Relaxed structures: Pm-3n Cr3Si(110) on F-43m GaAs(110)

3 cells of Cr3Si(110) on 4 of GaAs(110), with [1-11] along [1-10]; the film is strained by +3.3% and +3.3% in the plane and −1.5% along its normal. The learned potential PET-MAD placed the film on the substrate, for up to three pairs of terminations. DFT then relaxed up to 6 Å on each side of the interface, with the rest of the substrate held and the rest of the film rigid, and the same atoms of each slab alone.

The interface (48 As, 72 Cr, 48 Ga and 24 Si atoms), relaxed in r2SCAN+rVV10:
192
Lattice="7.9899 0 0 0 11.2994 0 0 0 48" pbc="T T F"
As 3.987 1.229 6.525
As 7.982 1.229 6.525
As 3.987 6.878 6.525
As 7.982 6.878 6.525
Ga 1.99 2.421 7.194
Ga 5.985 2.421 7.194
Ga 1.99 8.071 7.194
Ga 5.985 8.071 7.194
Ga 3.994 0.015 8.678
Ga 7.989 0.015 8.678
Ga 3.994 5.665 8.678
Ga 7.989 5.665 8.678
As 1.995 4.246 8.778
As 5.99 4.246 8.778
As 1.995 9.896 8.778
As 5.99 9.896 8.778
As 3.994 1.387 10.744
As 7.989 1.387 10.744
As 3.994 7.037 10.744
As 7.989 7.037 10.744
Ga 1.997 2.811 10.776
Ga 5.992 2.811 10.776
Ga 1.997 8.46 10.776
Ga 5.992 8.46 10.776
Ga 0 0 12.757
Ga 3.995 0 12.757
As 1.998 4.237 12.757
As 5.992 4.237 12.757
Ga 0 5.65 12.757
Ga 3.995 5.65 12.757
As 1.998 9.887 12.757
As 5.992 9.887 12.757
As 0 1.412 14.755
As 3.995 1.412 14.755
Ga 1.998 2.825 14.755
Ga 5.992 2.825 14.755
As 0 7.062 14.755
As 3.995 7.062 14.755
Ga 1.998 8.475 14.755
Ga 5.992 8.475 14.755
Ga 0 0 16.752
Ga 3.995 0 16.752
As 1.998 4.237 16.752
As 5.992 4.237 16.752
Ga 0 5.65 16.752
Ga 3.995 5.65 16.752
As 1.998 9.887 16.752
As 5.992 9.887 16.752
As 0 1.412 18.75
As 3.995 1.412 18.75
Ga 1.998 2.825 18.75
Ga 5.992 2.825 18.75
As 0 7.062 18.75
As 3.995 7.062 18.75
Ga 1.998 8.475 18.75
Ga 5.992 8.475 18.75
Ga 0 0 20.747
Ga 3.995 0 20.747
As 1.998 4.237 20.747
As 5.992 4.237 20.747
Ga 0 5.65 20.747
Ga 3.995 5.65 20.747
As 1.998 9.887 20.747
As 5.992 9.887 20.747
As 0 1.412 22.745
As 3.995 1.412 22.745
Ga 1.998 2.825 22.745
Ga 5.992 2.825 22.745
As 0 7.062 22.745
As 3.995 7.062 22.745
Ga 1.998 8.475 22.745
Ga 5.992 8.475 22.745
As 2.015 4.304 24.637
As 5.997 4.315 24.678
Ga 4.003 11.257 24.744
Ga 0.007 5.699 24.774
Ga 3.999 5.732 24.807
As 1.99 9.848 24.794
As 6.016 9.906 24.756
Ga 0.039 11.293 24.75
Ga 2.02 2.717 26.468
Ga 6.009 2.738 26.487
As 0.02 1.351 26.81
As 4.015 1.364 26.771
Ga 1.892 8.43 26.822
Ga 5.951 8.528 26.776
As 7.831 7.008 26.858
As 3.958 7.117 26.861
As 1.646 4.751 27.872
As 5.405 4.173 28.564
Ga 3.552 5.735 29.045
Ga 7.466 5.692 29.085
Ga 0.82 1.624 29.224
Ga 4.733 1.622 29.19
As 2.135 9.343 29.165
As 6.163 9.309 29.178
Cr 1.531 3.97 30.029
Cr 6.786 0.276 30.091
Cr 6.853 3.07 30.134
Cr 1.49 7.032 30.098
Cr 4.184 7.956 30.071
Cr 4.103 10.642 30.093
Cr 5.502 5.532 30.822
Cr 0.178 9.27 30.844
Cr 2.799 1.733 30.894
Cr 4.135 3.578 30.851
Cr 6.808 7.417 30.875
Cr 1.505 11.111 30.877
Cr 5.557 1.232 31.539
Cr 0.214 4.992 31.494
Cr 2.772 6.013 31.489
Cr 0.152 2.197 31.613
Cr 2.869 8.749 31.563
Cr 5.419 9.776 31.566
Si 6.159 3.64 32.337
Si 4.816 7.38 32.343
Si 2.16 3.635 32.368
Si 0.825 7.371 32.364
Si 7.48 11.135 32.354
Si 3.5 11.155 32.364
Cr 1.509 1.245 33.133
Cr 4.153 2.221 33.125
Cr 4.174 5.027 33.098
Cr 6.818 5.974 33.107
Cr 6.828 8.784 33.123
Cr 1.475 9.74 33.133
Cr 6.817 1.736 33.886
Cr 0.16 3.618 33.893
Cr 1.497 5.5 33.887
Cr 2.833 7.381 33.883
Cr 4.16 9.267 33.888
Cr 5.493 11.152 33.9
Cr 2.816 0.329 34.677
Cr 2.849 3.133 34.666
Cr 5.472 4.103 34.655
Cr 5.51 6.903 34.667
Cr 0.147 7.867 34.666
Cr 0.182 10.666 34.668
Si 0.832 1.733 35.454
Si 4.825 1.733 35.454
Si 3.495 5.5 35.454
Si 7.488 5.499 35.454
Si 2.162 9.265 35.454
Si 6.159 9.266 35.454
Cr 6.82 0.324 36.221
Cr 6.825 3.144 36.221
Cr 1.494 4.09 36.221
Cr 1.498 6.911 36.221
Cr 4.157 7.857 36.221
Cr 4.162 10.677 36.221
Cr 2.83 1.734 36.992
Cr 4.16 3.616 36.99
Cr 5.493 5.501 36.992
Cr 6.824 7.383 36.99
Cr 0.167 9.267 36.992
Cr 1.497 11.149 36.99
Cr 5.503 1.256 37.791
Cr 0.151 2.214 37.788
Cr 0.176 5.022 37.791
Cr 2.814 5.98 37.788
Cr 2.84 8.789 37.791
Cr 5.478 9.747 37.788
Si 2.161 3.619 38.548
Si 4.824 7.386 38.548
Si 7.488 11.152 38.548
Si 6.158 3.618 38.551
Si 0.832 7.385 38.551
Si 3.495 11.151 38.551
Cr 1.559 1.221 39.315
Cr 4.093 2.253 39.317
Cr 4.222 4.987 39.315
Cr 6.757 6.02 39.317
Cr 6.886 8.753 39.315
Cr 1.43 9.786 39.317
Cr 6.82 1.733 40.078
Cr 0.167 3.624 40.079
Cr 1.493 5.499 40.078
Cr 2.831 7.39 40.079
Cr 4.156 9.266 40.078
Cr 5.494 11.157 40.079
Cr 2.853 0.305 40.891
Cr 2.805 3.17 40.889
Cr 5.516 4.072 40.891
Cr 5.469 6.936 40.889
Cr 0.19 7.838 40.891
Cr 0.142 10.703 40.889
Si 0.855 1.723 41.529
Si 4.804 1.752 41.531
Si 3.518 5.489 41.529
Si 7.468 5.519 41.531
Si 2.141 9.285 41.531
Si 6.182 9.256 41.529

The strained slab of Pm-3n Cr3Si(110) alone (72 Cr and 24 Si atoms), relaxed in r2SCAN+rVV10:
96
Lattice="7.9899 0 0 0 11.2994 0 0 0 25.6" pbc="T T F"
Cr 6.812 0.311 7.091
Cr 6.789 3.233 7.084
Cr 1.533 4.148 7.098
Cr 1.492 7.026 7.086
Cr 4.264 7.992 7.092
Cr 4.166 10.821 7.088
Cr 1.564 0.034 7.873
Cr 2.766 1.733 7.885
Cr 4.224 3.807 7.885
Cr 5.457 5.489 7.877
Cr 6.895 7.565 7.886
Cr 0.12 9.273 7.892
Cr 5.534 1.294 8.401
Cr 0.102 2.322 8.368
Cr 0.246 5.046 8.37
Cr 2.783 6.116 8.357
Cr 2.909 8.843 8.397
Cr 5.472 9.846 8.395
Si 2.172 3.696 9.349
Si 4.836 7.455 9.342
Si 7.496 11.236 9.344
Si 6.189 3.679 9.373
Si 0.864 7.443 9.372
Si 3.529 11.206 9.368
Cr 1.489 1.352 10.081
Cr 4.182 2.275 10.057
Cr 4.151 5.12 10.081
Cr 6.847 6.043 10.056
Cr 6.819 8.886 10.087
Cr 1.518 9.809 10.053
Cr 6.837 1.803 10.859
Cr 0.185 3.697 10.861
Cr 1.516 5.571 10.855
Cr 2.854 7.466 10.861
Cr 4.179 9.337 10.861
Cr 5.512 11.23 10.868
Cr 2.804 0.427 11.639
Cr 2.873 3.202 11.633
Cr 5.465 4.192 11.638
Cr 5.541 6.968 11.628
Cr 0.146 7.959 11.642
Cr 0.21 10.735 11.631
Si 0.846 1.813 12.413
Si 4.839 1.812 12.414
Si 3.51 5.579 12.413
Si 7.503 5.579 12.414
Si 2.176 9.345 12.414
Si 6.173 9.346 12.413
Cr 6.835 0.403 13.181
Cr 6.839 3.223 13.18
Cr 1.508 4.17 13.181
Cr 1.513 6.99 13.18
Cr 4.171 7.936 13.181
Cr 4.176 10.756 13.18
Cr 2.844 1.814 13.951
Cr 4.175 3.696 13.95
Cr 5.508 5.58 13.951
Cr 6.838 7.462 13.95
Cr 0.181 9.347 13.951
Cr 1.512 11.229 13.95
Cr 0.165 2.293 14.748
Cr 2.829 6.06 14.748
Cr 5.492 9.826 14.748
Cr 5.517 1.335 14.751
Cr 0.191 5.102 14.751
Cr 2.854 8.868 14.751
Si 2.176 3.699 15.508
Si 6.173 3.698 15.511
Si 0.846 7.464 15.511
Si 4.839 7.465 15.508
Si 3.509 11.231 15.511
Si 7.502 11.232 15.508
Cr 1.573 1.3 16.274
Cr 4.108 2.333 16.277
Cr 4.237 5.066 16.274
Cr 6.771 6.099 16.277
Cr 6.9 8.833 16.274
Cr 1.444 9.866 16.277
Cr 6.834 1.812 17.037
Cr 0.182 3.703 17.039
Cr 1.508 5.579 17.037
Cr 2.845 7.47 17.039
Cr 4.171 9.345 17.037
Cr 5.508 11.236 17.039
Cr 2.82 3.249 17.849
Cr 5.483 7.015 17.849
Cr 0.156 10.782 17.849
Cr 2.867 0.385 17.851
Cr 5.531 4.151 17.851
Cr 0.204 7.918 17.851
Si 0.869 1.802 18.489
Si 4.819 1.832 18.491
Si 3.533 5.569 18.489
Si 7.482 5.598 18.491
Si 6.196 9.335 18.489
Si 2.156 9.364 18.491

The interface (48 As, 72 Cr, 48 Ga and 24 Si atoms), relaxed in r2SCAN+rVV10:
192
Lattice="7.9899 0 0 0 11.2994 0 0 0 50.4" pbc="T T F"
As 3.987 1.229 7.353
As 7.982 1.229 7.353
As 3.987 6.878 7.353
As 7.982 6.878 7.353
Ga 1.99 2.421 8.022
Ga 5.985 2.421 8.022
Ga 1.99 8.071 8.022
Ga 5.985 8.071 8.022
Ga 3.994 0.015 9.506
Ga 7.989 0.015 9.506
Ga 3.994 5.665 9.506
Ga 7.989 5.665 9.506
As 1.995 4.246 9.606
As 5.99 4.246 9.606
As 1.995 9.896 9.606
As 5.99 9.896 9.606
As 3.994 1.387 11.572
As 7.989 1.387 11.572
Ga 1.997 2.811 11.604
Ga 5.992 2.811 11.604
As 3.994 7.037 11.572
As 7.989 7.037 11.572
Ga 1.997 8.46 11.604
Ga 5.992 8.46 11.604
Ga 0 0 13.585
Ga 3.995 0 13.585
As 1.998 4.237 13.585
As 5.992 4.237 13.585
Ga 0 5.65 13.585
Ga 3.995 5.65 13.585
As 1.998 9.887 13.585
As 5.992 9.887 13.585
As 0 1.412 15.583
As 3.995 1.412 15.583
Ga 1.998 2.825 15.583
Ga 5.992 2.825 15.583
As 0 7.062 15.583
As 3.995 7.062 15.583
Ga 1.998 8.475 15.583
Ga 5.992 8.475 15.583
Ga 0 0 17.58
Ga 3.995 0 17.58
As 1.998 4.237 17.58
As 5.992 4.237 17.58
Ga 0 5.65 17.58
Ga 3.995 5.65 17.58
As 1.998 9.887 17.58
As 5.992 9.887 17.58
As 0 1.412 19.578
As 3.995 1.412 19.578
Ga 1.998 2.825 19.578
Ga 5.992 2.825 19.578
As 0 7.062 19.578
As 3.995 7.062 19.578
Ga 1.998 8.475 19.578
Ga 5.992 8.475 19.578
Ga 0 0 21.575
Ga 3.995 0 21.575
As 1.998 4.237 21.575
As 5.992 4.237 21.575
Ga 0 5.65 21.575
Ga 3.995 5.65 21.575
As 1.998 9.887 21.575
As 5.992 9.887 21.575
As 0 1.412 23.573
As 3.995 1.412 23.573
Ga 1.998 2.825 23.573
Ga 5.992 2.825 23.573
As 0 7.062 23.573
As 3.995 7.062 23.573
Ga 1.998 8.475 23.573
Ga 5.992 8.475 23.573
Ga 3.977 0.002 25.532
As 1.977 4.257 25.538
Ga 7.941 5.601 25.495
As 5.98 9.947 25.493
Ga 7.981 0.069 25.643
Ga 4.011 5.641 25.643
As 1.98 9.899 25.611
As 5.998 4.174 25.675
Ga 5.778 8.375 27.288
As 4.069 1.579 27.4
Ga 1.87 2.658 27.355
As 7.895 7.15 27.369
Ga 2.039 8.35 27.521
As 0.088 1.096 27.847
Ga 6.264 2.775 27.797
As 3.955 6.874 27.818
Ga 3.951 0.362 29.408
As 1.545 4.033 29.408
Ga 7.61 5.871 29.355
As 5.591 9.678 29.416
As 2.024 9.181 29.983
As 6.767 3.669 30.625
Ga 4.54 7.367 30.59
Ga 1.682 0.32 30.683
Si 5.951 0.236 30.909
Si 3.291 3.867 30.903
Si 0.364 7.632 30.918
Cr 3.842 9.877 31.397
Cr 0.985 2.615 31.46
Cr 1.305 5.41 31.493
Cr 6.442 6.031 31.531
Cr 6.525 9.126 31.544
Cr 3.929 1.573 31.56
Cr 2.498 7.635 32.284
Cr 1.099 9.58 32.29
Cr 7.815 0.141 32.401
Cr 6.459 2.011 32.434
Cr 5.133 3.876 32.416
Cr 3.787 5.769 32.378
Cr 7.846 4.403 32.946
Cr 2.54 0.622 33.045
Cr 5.204 8.152 33.028
Cr 2.397 3.395 33.064
Cr 7.744 7.143 33.107
Cr 5.106 10.915 33.076
Si 3.14 9.54 33.775
Si 0.505 2.022 33.853
Si 4.447 2.002 33.89
Si 1.774 5.77 33.858
Si 5.807 5.781 33.869
Si 7.127 9.534 33.87
Cr 6.472 0.585 34.643
Cr 6.47 3.422 34.629
Cr 3.801 4.369 34.646
Cr 3.781 7.189 34.606
Cr 1.147 8.142 34.619
Cr 1.139 10.946 34.629
Cr 3.798 0.109 35.39
Cr 2.47 2.005 35.415
Cr 1.133 3.893 35.398
Cr 7.789 5.769 35.409
Cr 6.457 7.662 35.41
Cr 5.116 9.534 35.39
Cr 7.791 1.53 36.173
Cr 5.155 2.495 36.175
Cr 5.113 5.301 36.175
Cr 2.489 6.267 36.17
Cr 2.467 9.065 36.153
Cr 7.822 10.02 36.172
Si 1.799 0.123 36.961
Si 5.796 0.123 36.961
Si 3.132 3.889 36.961
Si 7.125 3.89 36.961
Si 0.469 7.656 36.961
Si 4.462 7.656 36.961
Cr 3.794 1.532 37.728
Cr 1.135 2.478 37.728
Cr 1.131 5.299 37.728
Cr 6.462 6.245 37.728
Cr 6.457 9.065 37.728
Cr 3.799 10.011 37.728
Cr 7.79 0.129 38.503
Cr 6.466 2 38.502
Cr 5.126 3.895 38.503
Cr 3.803 5.767 38.502
Cr 2.463 7.662 38.503
Cr 1.14 9.533 38.502
Cr 2.486 0.606 39.261
Cr 2.469 3.421 39.327
Cr 7.813 4.373 39.261
Cr 7.795 7.187 39.327
Cr 5.149 8.139 39.261
Cr 5.132 10.954 39.327
Si 0.462 1.999 40.026
Si 4.475 2.013 40.01
Si 1.811 5.78 40.01
Si 5.789 5.766 40.026
Si 3.126 9.532 40.026
Si 7.138 9.546 40.01
Cr 6.379 3.362 40.852
Cr 3.716 7.129 40.852
Cr 1.052 10.895 40.852
Cr 6.507 0.623 40.998
Cr 3.844 4.39 40.998
Cr 1.181 8.156 40.998
Cr 3.714 0.183 41.527
Cr 2.497 1.911 41.532
Cr 1.051 3.949 41.527
Cr 7.823 5.678 41.532
Cr 6.377 7.716 41.527
Cr 5.16 9.444 41.532
Cr 7.952 1.653 42.345
Cr 5.158 2.515 42.26
Cr 5.289 5.42 42.345
Cr 2.494 6.282 42.26
Cr 2.625 9.186 42.345
Cr 7.821 10.048 42.26
Si 1.783 0.115 43.105
Si 7.109 3.881 43.105
Si 4.446 7.648 43.105

The strained slab of Pm-3n Cr3Si(110) alone (72 Cr and 24 Si atoms), relaxed in r2SCAN+rVV10:
96
Lattice="7.9899 0 0 0 11.2994 0 0 0 25.6" pbc="T T F"
Si 5.756 0.119 6.668
Si 3.094 3.886 6.668
Si 0.43 7.651 6.668
Cr 3.963 1.673 7.408
Cr 1.128 2.511 7.447
Cr 1.301 5.44 7.407
Cr 6.459 6.269 7.448
Cr 6.626 9.205 7.408
Cr 3.788 10.047 7.448
Cr 7.705 0.182 8.228
Cr 6.466 1.93 8.227
Cr 5.043 3.95 8.228
Cr 3.802 5.697 8.227
Cr 2.379 7.715 8.228
Cr 1.139 9.462 8.227
Cr 2.515 0.635 8.728
Cr 7.841 4.402 8.729
Cr 5.178 8.169 8.729
Cr 2.377 3.373 8.909
Cr 7.704 7.139 8.909
Cr 5.04 10.905 8.909
Si 0.469 2.017 9.714
Si 4.445 2.011 9.732
Si 1.782 5.777 9.732
Si 5.796 5.785 9.715
Si 7.108 9.544 9.732
Si 3.133 9.55 9.715
Cr 6.459 3.433 10.435
Cr 3.795 7.2 10.435
Cr 1.132 10.966 10.435
Cr 6.456 0.606 10.497
Cr 3.793 4.373 10.498
Cr 1.129 8.139 10.497
Cr 3.784 0.135 11.245
Cr 1.12 3.901 11.245
Cr 6.447 7.668 11.245
Cr 2.458 2.01 11.251
Cr 7.784 5.776 11.251
Cr 5.121 9.543 11.251
Cr 7.765 1.534 12.022
Cr 5.161 2.513 12.021
Cr 5.101 5.3 12.022
Cr 2.498 6.28 12.021
Cr 2.438 9.067 12.022
Cr 7.824 10.046 12.021
Si 1.793 0.135 12.799
Si 5.79 0.134 12.799
Si 3.126 3.901 12.799
Si 7.119 3.901 12.799
Si 0.463 7.667 12.799
Si 4.456 7.668 12.799
Cr 3.788 1.544 13.566
Cr 1.129 2.49 13.566
Cr 1.125 5.31 13.566
Cr 6.456 6.256 13.566
Cr 6.452 9.076 13.566
Cr 3.793 10.023 13.566
Cr 7.784 0.14 14.341
Cr 6.461 2.012 14.34
Cr 5.12 3.907 14.341
Cr 3.797 5.778 14.34
Cr 2.457 7.673 14.341
Cr 1.134 9.545 14.34
Cr 2.48 0.618 15.099
Cr 7.807 4.384 15.099
Cr 5.143 8.151 15.099
Cr 2.463 3.432 15.165
Cr 7.789 7.199 15.165
Cr 5.126 10.965 15.165
Si 4.469 2.025 15.848
Si 1.805 5.791 15.848
Si 7.132 9.557 15.848
Si 0.457 2.01 15.864
Si 5.783 5.777 15.864
Si 3.12 9.543 15.864
Cr 6.373 3.374 16.69
Cr 3.71 7.14 16.69
Cr 1.047 10.907 16.69
Cr 6.501 0.635 16.836
Cr 3.838 4.401 16.836
Cr 1.175 8.168 16.836
Cr 3.708 0.194 17.365
Cr 2.491 1.923 17.37
Cr 1.045 3.961 17.365
Cr 7.817 5.689 17.37
Cr 6.371 7.727 17.365
Cr 5.154 9.456 17.37
Cr 5.152 2.526 18.098
Cr 2.489 6.293 18.098
Cr 7.815 10.059 18.098
Cr 7.946 1.665 18.183
Cr 5.283 5.431 18.183
Cr 2.62 9.197 18.183
Si 1.777 0.126 18.943
Si 7.104 3.892 18.943
Si 4.44 7.659 18.943
